Relaxed structures from a DFT study of O at the (10-12)[1-210] symmetric tilt grain boundary in hcp Ru

They can include metastable forms and reference structures, such as a clean host or a free molecule. Learned potentials proposed many of the starting structures, and made any amorphous part.

A periodic cell (1 O and 128 Ru atoms), relaxed in r2SCAN with the first 24 atoms held:
129
Lattice="5.4082 6.3328 0 -5.4082 6.3328 0 0 0 25.3881" pbc="T T T"
Ru 0 1.257 0
Ru -2.704 3.847 0
Ru 0 3.847 0
Ru 2.704 3.847 0
Ru -2.704 7.59 0
Ru 0 7.59 0
Ru 2.704 7.59 0
Ru 0 10.18 0
Ru -4.056 5.699 1.309
Ru -1.352 5.699 1.309
Ru 1.352 5.699 1.309
Ru 4.056 5.699 1.309
Ru -1.352 2.967 1.952
Ru 1.352 2.968 1.952
Ru -1.352 9.3 1.952
Ru 1.352 9.3 1.952
Ru -1.352 2.967 23.436
Ru 1.352 2.968 23.436
Ru -1.352 9.3 23.436
Ru 1.352 9.3 23.436
Ru -4.056 5.699 24.079
Ru -1.352 5.699 24.079
Ru 1.352 5.699 24.079
Ru 4.056 5.699 24.079
Ru 0 0.974 2.91
Ru -2.703 7.307 2.908
Ru -0.01 7.308 2.897
Ru 2.716 7.308 2.897
Ru -2.702 4.724 3.448
Ru 0 4.725 3.437
Ru 2.705 4.725 3.436
Ru -0.001 11.057 3.448
Ru -1.34 2.733 4.519
Ru 1.352 2.732 4.534
Ru -1.365 9.066 4.518
Ru 1.352 9.076 4.524
Ru 1.353 6.47 4.926
Ru -4.055 6.47 5.013
Ru -1.35 6.469 5.008
Ru 4.055 6.469 5.008
Ru -2.697 4.47 6.081
Ru 0.006 4.458 6.06
Ru 2.7 4.458 6.061
Ru -0.005 10.803 6.082
Ru -0.019 1.844 6.614
Ru -2.683 8.177 6.614
Ru -0.056 8.252 6.588
Ru 2.763 8.253 6.59
Ru 1.355 6.409 7.405
Ru -4.054 6.156 7.69
Ru -1.341 6.176 7.678
Ru 4.048 6.175 7.68
Ru 1.354 3.359 8.15
Ru -1.346 3.579 8.179
Ru -1.353 9.912 8.179
Ru 1.355 9.92 8.177
O 1.353 5.163 8.828
Ru -0.026 1.529 9.276
Ru -2.674 7.862 9.276
Ru -0.004 7.909 9.252
Ru 2.711 7.909 9.252
Ru -2.699 5.303 9.797
Ru -0.002 11.636 9.798
Ru -0.161 5.28 10.001
Ru 2.867 5.279 10.001
Ru -1.384 3.259 10.789
Ru 1.353 3.277 10.786
Ru -1.317 9.593 10.79
Ru 1.353 9.649 10.773
Ru -4.054 6.939 11.407
Ru 1.354 6.938 11.428
Ru -1.35 6.956 11.44
Ru 4.06 6.955 11.44
Ru 0.027 2.466 12.748
Ru -2.704 5.038 12.739
Ru -0.004 5.06 12.738
Ru 2.714 5.061 12.741
Ru -2.725 8.799 12.748
Ru 0.026 8.785 12.749
Ru 2.685 8.785 12.749
Ru 0.007 11.37 12.738
Ru -4.054 6.935 14.029
Ru -1.353 6.946 14.05
Ru 1.354 6.933 14.045
Ru 4.062 6.946 14.049
Ru -1.35 3.357 14.676
Ru 1.354 3.369 14.691
Ru -1.349 9.69 14.676
Ru 1.354 9.695 14.692
Ru -2.7 5.35 15.65
Ru -0.002 5.35 15.663
Ru 2.71 5.351 15.663
Ru 0 11.683 15.65
Ru 0.004 1.599 16.167
Ru -2.704 7.932 16.167
Ru 0.001 7.929 16.168
Ru 2.707 7.929 16.168
Ru -1.351 3.589 17.25
Ru 1.353 3.587 17.255
Ru -1.351 9.922 17.25
Ru 1.353 9.92 17.255
Ru -4.055 6.181 17.744
Ru -1.352 6.183 17.747
Ru 1.353 6.183 17.749
Ru 4.059 6.183 17.747
Ru 0.002 1.86 18.792
Ru -2.703 8.193 18.792
Ru 0.002 8.193 18.793
Ru 2.705 8.194 18.793
Ru -2.703 4.462 19.331
Ru 0 4.462 19.333
Ru 2.705 4.462 19.333
Ru 0 10.794 19.331
Ru -4.055 6.474 20.38
Ru -1.352 6.474 20.381
Ru 1.353 6.473 20.38
Ru 4.057 6.474 20.381
Ru -1.351 2.733 20.869
Ru 1.353 2.732 20.869
Ru -1.351 9.066 20.869
Ru 1.353 9.066 20.869
Ru -2.704 4.725 21.956
Ru 0.001 4.724 21.956
Ru 2.704 4.724 21.956
Ru 0.001 11.058 21.956
Ru 0 0.972 22.477
Ru -2.704 7.305 22.477
Ru 0 7.304 22.476
Ru 2.704 7.304 22.477

A periodic cell (1 O and 127 Ru atoms), relaxed in r2SCAN with the first 24 atoms held:
128
Lattice="5.4082 6.3328 0 -5.4082 6.3328 0 0 0 25.3881" pbc="T T T"
Ru 0 1.257 0
Ru -2.704 3.847 0
Ru 0 3.847 0
Ru 2.704 3.847 0
Ru -2.704 7.59 0
Ru 0 7.59 0
Ru 2.704 7.59 0
Ru 0 10.18 0
Ru -4.056 5.699 1.309
Ru -1.352 5.699 1.309
Ru 1.352 5.699 1.309
Ru 4.056 5.699 1.309
Ru -1.352 2.967 1.952
Ru 1.352 2.968 1.952
Ru -1.352 9.3 1.952
Ru 1.352 9.3 1.952
Ru -1.352 2.967 23.436
Ru 1.352 2.968 23.436
Ru -1.352 9.3 23.436
Ru 1.352 9.3 23.436
Ru -4.056 5.699 24.079
Ru -1.352 5.699 24.079
Ru 1.352 5.699 24.079
Ru 4.056 5.699 24.079
Ru 0.001 0.972 2.916
Ru -2.704 7.303 2.921
Ru 0 7.305 2.916
Ru 2.704 7.306 2.914
Ru -2.703 4.727 3.441
Ru 0 4.727 3.44
Ru 2.705 4.726 3.44
Ru 0.001 11.059 3.44
Ru -1.353 2.74 4.523
Ru 1.351 2.737 4.528
Ru -1.351 9.07 4.528
Ru 1.352 9.073 4.523
Ru -4.057 6.484 5.016
Ru -1.351 6.483 5.016
Ru 1.352 6.48 5.016
Ru 4.057 6.48 5.016
Ru -2.703 4.465 6.071
Ru -0.002 4.469 6.066
Ru 2.705 4.47 6.066
Ru 0.003 10.801 6.066
Ru 0.002 1.867 6.62
Ru -2.703 8.202 6.612
Ru 0 8.2 6.62
Ru 2.705 8.201 6.612
Ru -4.053 6.19 7.663
Ru -1.354 6.19 7.662
Ru 1.35 6.195 7.652
Ru 4.06 6.195 7.652
Ru -1.35 3.604 8.149
Ru 1.356 3.602 8.143
Ru -1.353 9.935 8.143
Ru 1.354 9.937 8.149
Ru -2.702 7.937 9.235
Ru 2.706 7.93 9.23
Ru 0.008 1.611 9.252
Ru -0.005 7.944 9.251
Ru 2.706 5.377 9.744
Ru -2.703 5.354 9.777
Ru 0.004 5.366 9.778
Ru -0.001 11.699 9.779
Ru -1.345 3.365 10.727
Ru 1.36 3.37 10.719
Ru -1.358 9.703 10.72
Ru 1.347 9.698 10.727
Ru 1.349 7.018 11.302
Ru 4.062 7.017 11.302
Ru -4.045 6.984 11.382
Ru -1.358 6.984 11.381
Ru 0.004 2.495 12.685
Ru -2.7 5.105 12.679
Ru -0.018 5.057 12.651
Ru 0.001 8.827 12.685
Ru 2.706 8.821 12.672
Ru -2.702 8.902 12.697
Ru 0.026 11.388 12.651
O 2.706 5.636 13.703
Ru -4.067 6.956 13.998
Ru -1.337 6.957 13.998
Ru 1.308 7.004 14.006
Ru 4.105 7.004 14.006
Ru -1.355 3.336 14.648
Ru 1.358 9.669 14.648
Ru 1.331 3.296 14.68
Ru -1.327 9.627 14.68
Ru -2.702 5.348 15.618
Ru -0.008 5.331 15.613
Ru 0.012 11.663 15.613
Ru 2.706 5.298 15.664
Ru 0 1.584 16.133
Ru -2.702 7.92 16.148
Ru 0.003 7.917 16.133
Ru 2.706 7.943 16.182
Ru -1.349 3.591 17.238
Ru 1.356 3.581 17.24
Ru -1.354 9.915 17.241
Ru 1.351 9.924 17.238
Ru -4.055 6.174 17.726
Ru -1.351 6.174 17.726
Ru 1.355 6.171 17.729
Ru 4.056 6.171 17.729
Ru 0.002 1.859 18.79
Ru -2.702 8.187 18.779
Ru 0 8.191 18.79
Ru 2.705 8.185 18.783
Ru -2.704 4.46 19.323
Ru 0.001 4.456 19.318
Ru 2.705 4.461 19.326
Ru 0.001 10.788 19.318
Ru -4.055 6.469 20.367
Ru -1.352 6.469 20.367
Ru 1.352 6.469 20.369
Ru 4.057 6.468 20.37
Ru -1.351 2.727 20.864
Ru 1.354 2.728 20.863
Ru -1.352 9.061 20.864
Ru 1.353 9.06 20.864
Ru -2.703 4.717 21.943
Ru 0.001 4.72 21.95
Ru 2.705 4.722 21.951
Ru 0.001 11.053 21.95
Ru 0.001 0.969 22.47
Ru -2.704 7.306 22.476
Ru 0 7.301 22.47
Ru 2.704 7.304 22.473

A periodic cell (1 O and 128 Ru atoms), relaxed in r2SCAN with the first 24 atoms held:
129
Lattice="5.4082 6.3328 0 -5.4082 6.3328 0 0 0 25.3881" pbc="T T T"
Ru 0 1.257 0
Ru -2.704 3.847 0
Ru 0 3.847 0
Ru 2.704 3.847 0
Ru -2.704 7.59 0
Ru 0 7.59 0
Ru 2.704 7.59 0
Ru 0 10.18 0
Ru -4.056 5.699 1.309
Ru -1.352 5.699 1.309
Ru 1.352 5.699 1.309
Ru 4.056 5.699 1.309
Ru -1.352 2.967 1.952
Ru 1.352 2.968 1.952
Ru -1.352 9.3 1.952
Ru 1.352 9.3 1.952
Ru -1.352 2.967 23.436
Ru 1.352 2.968 23.436
Ru -1.352 9.3 23.436
Ru 1.352 9.3 23.436
Ru -4.056 5.699 24.079
Ru -1.352 5.699 24.079
Ru 1.352 5.699 24.079
Ru 4.056 5.699 24.079
Ru -0.004 0.973 2.904
Ru -2.7 7.306 2.905
Ru 0.003 7.306 2.912
Ru 2.701 7.305 2.912
Ru -2.701 4.723 3.43
Ru 0.004 4.724 3.443
Ru 2.702 4.723 3.442
Ru -0.002 11.055 3.43
Ru -1.345 2.726 4.521
Ru 1.352 2.737 4.527
Ru -1.359 9.058 4.521
Ru 1.352 9.062 4.514
Ru -4.056 6.482 4.988
Ru -1.347 6.481 5.007
Ru 1.352 6.479 5.022
Ru 4.052 6.482 5.008
Ru -2.714 4.471 6.052
Ru -0.002 4.46 6.072
Ru 2.707 4.461 6.071
Ru 0.01 10.804 6.052
Ru -0.001 1.874 6.607
Ru -2.701 8.208 6.607
Ru 0.003 8.209 6.606
Ru 2.703 8.209 6.606
Ru -4.055 6.089 7.501
Ru -1.317 6.201 7.644
Ru 4.023 6.201 7.644
Ru 1.354 6.2 7.686
Ru -1.37 3.642 8.155
Ru 1.354 3.617 8.165
Ru 1.354 9.896 8.152
Ru -1.331 9.975 8.156
Ru -0.166 1.725 9.284
Ru -0.006 7.953 9.265
Ru 2.712 7.952 9.266
Ru -2.536 8.058 9.284
O -4.055 6.788 9.375
Ru -2.591 5.325 9.802
Ru -0.022 5.376 9.77
Ru 2.728 5.375 9.77
Ru -0.11 11.659 9.801
Ru -1.349 3.353 10.77
Ru 1.352 3.418 10.766
Ru -1.352 9.685 10.77
Ru 1.353 9.71 10.752
Ru 1.353 6.936 11.408
Ru -4.054 6.908 11.534
Ru -1.324 6.949 11.453
Ru 4.033 6.949 11.452
Ru 0.031 2.47 12.716
Ru -2.73 8.803 12.716
Ru 0.029 8.82 12.717
Ru 2.68 8.82 12.717
Ru -2.694 5.076 12.786
Ru 0.004 5.057 12.767
Ru 2.706 5.058 12.767
Ru -0.004 11.407 12.785
Ru 1.354 6.967 14.029
Ru -4.054 6.958 14.068
Ru -1.343 6.979 14.053
Ru 4.051 6.979 14.053
Ru -1.347 3.342 14.669
Ru 1.354 3.353 14.682
Ru -1.354 9.674 14.669
Ru 1.354 9.684 14.683
Ru -2.697 5.343 15.641
Ru 0 5.346 15.635
Ru 2.707 5.346 15.635
Ru -0.004 11.675 15.641
Ru -0.001 1.596 16.172
Ru -2.701 7.929 16.172
Ru 0.002 7.93 16.168
Ru 2.704 7.93 16.168
Ru -1.352 3.593 17.249
Ru -1.351 9.926 17.249
Ru 1.353 3.591 17.25
Ru 1.353 9.924 17.253
Ru -4.055 6.183 17.742
Ru -1.35 6.182 17.74
Ru 1.353 6.183 17.739
Ru 4.057 6.182 17.74
Ru 0.001 1.86 18.791
Ru -2.703 8.193 18.791
Ru 0.001 8.194 18.79
Ru 2.705 8.194 18.79
Ru -2.703 4.462 19.329
Ru 0.001 4.46 19.328
Ru 2.704 4.46 19.328
Ru 0 10.795 19.329
Ru -4.056 6.473 20.377
Ru -1.351 6.474 20.377
Ru 1.353 6.472 20.375
Ru 4.057 6.474 20.377
Ru -1.352 2.733 20.868
Ru 1.353 2.733 20.868
Ru -1.351 9.066 20.868
Ru 1.353 9.066 20.868
Ru -2.703 4.724 21.954
Ru 0 4.724 21.954
Ru 2.705 4.724 21.954
Ru 0 11.057 21.954
Ru 0.001 0.972 22.476
Ru -2.704 7.305 22.476
Ru 0.001 7.305 22.475
Ru 2.704 7.304 22.475

A periodic cell (1 O and 127 Ru atoms), relaxed in r2SCAN with the first 24 atoms held:
128
Lattice="5.4082 6.3328 0 -5.4082 6.3328 0 0 0 25.3881" pbc="T T T"
Ru 0 1.257 0
Ru -2.704 3.847 0
Ru 0 3.847 0
Ru 2.704 3.847 0
Ru -2.704 7.59 0
Ru 0 7.59 0
Ru 2.704 7.59 0
Ru 0 10.18 0
Ru -4.056 5.699 1.309
Ru -1.352 5.699 1.309
Ru 1.352 5.699 1.309
Ru 4.056 5.699 1.309
Ru -1.352 2.967 1.952
Ru 1.352 2.968 1.952
Ru -1.352 9.3 1.952
Ru 1.352 9.3 1.952
Ru -1.352 2.967 23.436
Ru 1.352 2.968 23.436
Ru -1.352 9.3 23.436
Ru 1.352 9.3 23.436
Ru -4.056 5.699 24.079
Ru -1.352 5.699 24.079
Ru 1.352 5.699 24.079
Ru 4.056 5.699 24.079
Ru 0 0.97 2.922
Ru -2.704 7.304 2.917
Ru 0.002 7.302 2.921
Ru 2.705 7.296 2.937
Ru -0.001 4.723 3.442
Ru 0.003 11.056 3.443
Ru -2.703 4.714 3.453
Ru 2.705 4.72 3.452
Ru -1.35 2.729 4.533
Ru 1.351 2.733 4.528
Ru -1.351 9.066 4.528
Ru 1.351 9.062 4.533
Ru -4.057 6.475 5.019
Ru -1.349 6.476 5.019
Ru 1.349 6.47 5.033
Ru 4.061 6.471 5.032
Ru -2.702 4.458 6.069
Ru -0.004 4.453 6.078
Ru 2.706 4.465 6.086
Ru 0.007 10.787 6.078
Ru 0.005 1.868 6.632
Ru -2.702 8.2 6.614
Ru -0.002 8.2 6.631
Ru 2.706 8.174 6.629
Ru -4.039 6.186 7.66
Ru -1.365 6.185 7.659
Ru 1.377 6.186 7.679
Ru 4.036 6.186 7.679
Ru 1.342 3.584 8.146
Ru -1.336 9.917 8.146
Ru -1.355 3.585 8.163
Ru 1.36 9.917 8.162
Ru -2.701 7.941 9.225
Ru 2.708 7.891 9.224
Ru -0.001 1.587 9.256
Ru 0.007 7.921 9.255
Ru -0.048 5.369 9.749
Ru -2.701 5.342 9.775
Ru 0.053 11.7 9.75
Ru -1.346 3.355 10.739
Ru 1.328 3.41 10.728
Ru -1.321 9.741 10.728
Ru 1.352 9.687 10.738
O 2.71 4.851 10.82
Ru -4.043 6.963 11.382
Ru -1.358 6.962 11.382
Ru 1.343 6.969 11.373
Ru 4.072 6.968 11.372
Ru -0.003 2.445 12.657
Ru -0.009 5.05 12.688
Ru -2.699 5.055 12.706
Ru -2.7 8.808 12.697
Ru 0.012 8.777 12.657
Ru 2.709 8.801 12.686
Ru 0.018 11.382 12.687
Ru 2.708 5.093 12.83
Ru -4.052 6.96 14.009
Ru -1.35 6.96 14.01
Ru 1.355 6.966 14.021
Ru 4.06 6.965 14.02
Ru -1.343 3.349 14.636
Ru 1.348 3.353 14.638
Ru -1.342 9.685 14.639
Ru 1.35 9.683 14.636
Ru -2.701 5.345 15.611
Ru 0.002 5.345 15.616
Ru 2.707 5.338 15.636
Ru 0.004 11.678 15.616
Ru 0.004 1.595 16.137
Ru -2.701 7.928 16.136
Ru 0.001 7.927 16.137
Ru 2.707 7.929 16.143
Ru -1.349 3.59 17.22
Ru 1.353 3.591 17.223
Ru -1.349 9.923 17.223
Ru 1.353 9.923 17.22
Ru -4.053 6.182 17.718
Ru -1.351 6.182 17.718
Ru 1.353 6.185 17.727
Ru 4.06 6.185 17.727
Ru 0.003 1.858 18.77
Ru -2.702 8.195 18.77
Ru 0.001 8.191 18.77
Ru 2.706 8.192 18.771
Ru -2.703 4.458 19.309
Ru 0.001 4.456 19.308
Ru 2.706 4.463 19.314
Ru 0.002 10.789 19.309
Ru -4.055 6.472 20.362
Ru -1.351 6.472 20.362
Ru 1.353 6.472 20.365
Ru 4.058 6.472 20.365
Ru -1.351 2.731 20.857
Ru 1.353 2.731 20.856
Ru -1.351 9.064 20.857
Ru 1.353 9.064 20.857
Ru -2.703 4.722 21.944
Ru 0.001 4.722 21.945
Ru 2.705 4.722 21.945
Ru 0.001 11.055 21.945
Ru 0.001 0.97 22.466
Ru -2.703 7.304 22.467
Ru 0 7.303 22.466
Ru 2.705 7.304 22.469

A periodic cell (1 O and 128 Ru atoms), relaxed in r2SCAN with the first 24 atoms held:
129
Lattice="5.4082 6.3328 0 -5.4082 6.3328 0 0 0 25.3881" pbc="T T T"
Ru 0 1.257 0
Ru -2.704 3.847 0
Ru 0 3.847 0
Ru 2.704 3.847 0
Ru -2.704 7.59 0
Ru 0 7.59 0
Ru 2.704 7.59 0
Ru 0 10.18 0
Ru -4.056 5.699 1.309
Ru -1.352 5.699 1.309
Ru 1.352 5.699 1.309
Ru 4.056 5.699 1.309
Ru -1.352 2.967 1.952
Ru 1.352 2.968 1.952
Ru -1.352 9.3 1.952
Ru 1.352 9.3 1.952
Ru -1.352 2.967 23.436
Ru 1.352 2.968 23.436
Ru -1.352 9.3 23.436
Ru 1.352 9.3 23.436
Ru -4.056 5.699 24.079
Ru -1.352 5.699 24.079
Ru 1.352 5.699 24.079
Ru 4.056 5.699 24.079
Ru 0 0.972 2.913
Ru -2.702 7.302 2.913
Ru 0.001 7.302 2.913
Ru 2.703 7.302 2.913
Ru -2.708 4.72 3.431
Ru 0 4.72 3.448
Ru 2.707 4.72 3.43
Ru 0 11.059 3.439
Ru -1.354 2.734 4.519
Ru 1.353 2.734 4.519
Ru -1.345 9.06 4.522
Ru 1.345 9.06 4.523
Ru -4.056 6.481 5.013
Ru -1.345 6.463 5.014
Ru 1.345 6.464 5.014
Ru 4.057 6.481 5.013
Ru -2.716 4.468 6.04
Ru 2.717 4.468 6.04
Ru 0.001 4.456 6.063
Ru 0.001 10.796 6.06
Ru 0.001 1.846 6.587
Ru -2.69 8.177 6.615
Ru 0.001 8.188 6.622
Ru 2.692 8.178 6.615
Ru -4.065 6.189 7.67
Ru -1.351 6.181 7.673
Ru 1.354 6.181 7.675
Ru 4.067 6.19 7.67
Ru -1.528 3.55 8.056
Ru 1.531 3.551 8.056
Ru -1.355 9.937 8.154
Ru 1.358 9.937 8.154
Ru 0.002 1.487 9.259
O 0.001 3.731 9.261
Ru -2.67 7.914 9.267
Ru 2.673 7.913 9.267
Ru 0.002 7.985 9.272
Ru -2.735 5.385 9.778
Ru 2.738 5.385 9.779
Ru 0.001 11.66 9.775
Ru 0.001 5.547 9.924
Ru -1.445 3.385 10.805
Ru 1.447 3.385 10.806
Ru -1.37 9.705 10.766
Ru 1.372 9.706 10.766
Ru -4.047 6.974 11.406
Ru -1.37 6.98 11.448
Ru 1.374 6.979 11.448
Ru 4.052 6.973 11.407
Ru 0.002 2.504 12.719
Ru -2.698 5.073 12.738
Ru 2.704 5.074 12.738
Ru -2.715 8.827 12.742
Ru 0.003 8.834 12.716
Ru 2.72 8.827 12.741
Ru 0.003 11.418 12.739
Ru 0.003 5.098 12.779
Ru -4.059 6.976 14.028
Ru 4.064 6.976 14.028
Ru -1.349 6.984 14.05
Ru 1.353 6.984 14.05
Ru -1.345 3.375 14.681
Ru 1.35 3.375 14.681
Ru -1.346 9.705 14.673
Ru 1.35 9.704 14.674
Ru -2.704 5.365 15.638
Ru 0.002 5.368 15.643
Ru 2.708 5.365 15.638
Ru 0.002 11.703 15.635
Ru 0.002 1.616 16.164
Ru -2.704 7.946 16.164
Ru 0.002 7.948 16.166
Ru 2.707 7.946 16.163
Ru -1.351 3.604 17.248
Ru 1.354 3.604 17.249
Ru -1.351 9.937 17.246
Ru 1.354 9.937 17.246
Ru -4.055 6.195 17.738
Ru -1.352 6.195 17.739
Ru 1.355 6.195 17.74
Ru 4.058 6.195 17.738
Ru 0.002 1.872 18.788
Ru -2.702 8.205 18.788
Ru 0.001 8.205 18.788
Ru 2.706 8.206 18.788
Ru -2.704 4.471 19.327
Ru 0.001 4.472 19.329
Ru 2.706 4.471 19.328
Ru 0.001 10.805 19.326
Ru -4.056 6.481 20.376
Ru -1.351 6.481 20.376
Ru 1.353 6.481 20.376
Ru 4.057 6.481 20.376
Ru -1.351 2.739 20.867
Ru 1.353 2.739 20.867
Ru -1.351 9.072 20.867
Ru 1.353 9.072 20.867
Ru -2.703 4.729 21.954
Ru 0.001 4.729 21.953
Ru 2.705 4.729 21.954
Ru 0.001 11.061 21.953
Ru 0.001 0.975 22.476
Ru -2.704 7.308 22.475
Ru 0.001 7.308 22.476
Ru 2.705 7.308 22.475

A slab (1 O and 128 Ru atoms), relaxed in r2SCAN with the first 24 atoms held:
129
Lattice="5.4082 6.3328 0 -5.4082 6.3328 0 0 0 37.48" pbc="T T F"
Ru -1.355 2.979 18.369
Ru 1.349 2.979 18.369
Ru -1.355 9.312 18.369
Ru 1.349 9.312 18.369
Ru -4.059 5.704 19.002
Ru -1.355 5.704 19.002
Ru 1.349 5.704 19.002
Ru 4.053 5.704 19.002
Ru -0.003 1.263 20.306
Ru -2.707 3.853 20.322
Ru -0.003 3.853 20.322
Ru 2.701 3.853 20.322
Ru -2.707 7.596 20.306
Ru -0.003 7.596 20.306
Ru 2.701 7.596 20.306
Ru -0.003 10.186 20.322
Ru -4.059 5.711 21.623
Ru -1.355 5.711 21.623
Ru 1.349 5.712 21.623
Ru 4.053 5.711 21.623
Ru -1.355 2.977 22.276
Ru 1.349 2.977 22.276
Ru -1.355 9.31 22.276
Ru 1.349 9.31 22.276
O -0.001 6.672 5.211
Ru -1.436 6.775 6.423
Ru 1.434 6.776 6.422
Ru -4.038 6.78 6.497
Ru 4.036 6.778 6.497
Ru -2.714 8.763 7.433
Ru 2.716 8.762 7.434
Ru 0 2.424 7.459
Ru 0.001 8.838 7.487
Ru -2.701 5.092 7.899
Ru 2.697 5.093 7.9
Ru -0.001 11.42 7.917
Ru 0 5.054 7.983
Ru -1.36 7.082 8.93
Ru 1.358 7.083 8.931
Ru -4.051 7.073 8.959
Ru 4.048 7.074 8.959
Ru -1.35 3.34 9.512
Ru 1.349 3.339 9.512
Ru -1.36 9.66 9.517
Ru 1.359 9.661 9.517
Ru -2.705 5.328 10.543
Ru -0.001 5.335 10.54
Ru 2.704 5.328 10.543
Ru -0.001 11.665 10.551
Ru -0.001 1.597 11.079
Ru -2.7 7.926 11.075
Ru -0.002 7.948 11.089
Ru 2.698 7.926 11.075
Ru -1.353 3.614 12.139
Ru 1.35 3.614 12.139
Ru -1.355 9.947 12.14
Ru 1.352 9.946 12.14
Ru -4.058 6.195 12.644
Ru -1.354 6.199 12.645
Ru 1.35 6.199 12.645
Ru 4.054 6.195 12.643
Ru -0.002 1.876 13.703
Ru -2.707 8.207 13.702
Ru -0.002 8.208 13.705
Ru 2.703 8.207 13.702
Ru -2.704 4.468 14.233
Ru -0.002 4.472 14.237
Ru 2.701 4.467 14.234
Ru -0.002 10.805 14.24
Ru -4.058 6.484 15.287
Ru -1.355 6.484 15.285
Ru 1.35 6.484 15.285
Ru 4.053 6.484 15.286
Ru -1.354 2.74 15.787
Ru 1.349 2.74 15.787
Ru -1.355 9.073 15.787
Ru 1.35 9.073 15.787
Ru -2.706 4.731 16.863
Ru -0.002 4.731 16.863
Ru 2.702 4.731 16.863
Ru -0.002 11.063 16.863
Ru -0.003 0.983 17.4
Ru -2.707 7.314 17.398
Ru -0.003 7.314 17.398
Ru 2.702 7.314 17.398
Ru -0.003 0.98 23.232
Ru -2.707 7.313 23.232
Ru -0.003 7.313 23.232
Ru 2.701 7.313 23.232
Ru -2.706 4.73 23.767
Ru -0.002 4.73 23.767
Ru 2.702 4.73 23.767
Ru -0.002 11.063 23.767
Ru -1.354 2.742 24.86
Ru 1.35 2.742 24.86
Ru -1.354 9.075 24.86
Ru 1.35 9.075 24.86
Ru -4.058 6.49 25.331
Ru -1.354 6.49 25.331
Ru 1.35 6.49 25.331
Ru 4.054 6.49 25.331
Ru -2.706 4.472 26.396
Ru -0.002 4.471 26.396
Ru 2.702 4.472 26.396
Ru -0.002 10.804 26.396
Ru -0.002 1.86 26.943
Ru -2.706 8.193 26.943
Ru -0.002 8.193 26.943
Ru 2.702 8.193 26.943
Ru -4.057 6.204 27.969
Ru -1.353 6.204 27.969
Ru 1.351 6.204 27.969
Ru 4.055 6.204 27.969
Ru -1.354 3.608 28.526
Ru 1.35 3.608 28.526
Ru -1.354 9.94 28.526
Ru 1.35 9.94 28.526
Ru -0.002 1.621 29.577
Ru -2.706 7.954 29.577
Ru -0.002 7.954 29.577
Ru 2.702 7.954 29.577
Ru -2.705 5.312 30.032
Ru -0.001 5.312 30.032
Ru 2.703 5.312 30.032
Ru -0.001 11.645 30.032
Ru -1.354 3.325 30.986
Ru 1.35 3.325 30.986
Ru -1.354 9.657 30.986
Ru 1.35 9.657 30.986
